Relaxed crystal structures

CoCrVO5 (C2/c), relaxed in PBE+U:
{"group": "C2/c", "cell": {"a": 7.924, "b": 7.841, "c": 7.416, "beta": 121.91}, "sites": [["Cr", "4a", 0, 0, 0], ["Co", "4c", 0.25, 0.25, 0], ["V", "4e", 0, 0.3766, 0.25], ["O", "4e", 0, 0.8921, 0.25], ["O", "8f", 0.0265, 0.2458, 0.0816], ["O", "8f", 0.2065, 0.5075, 0.3724]]}

CrVO(PO4) (C2/c), relaxed in r2SCAN+U:
{"group": "C2/c", "cell": {"a": 7.56, "b": 7.588, "c": 7.227, "beta": 121.94}, "sites": [["Cr", "4a", 0, 0, 0], ["V", "4c", 0.25, 0.25, 0], ["P", "4e", 0, 0.3702, 0.25], ["O", "4e", 0, 0.8938, 0.25], ["O", "8f", 0.0326, 0.2519, 0.0982], ["O", "8f", 0.1901, 0.492, 0.3703]]}
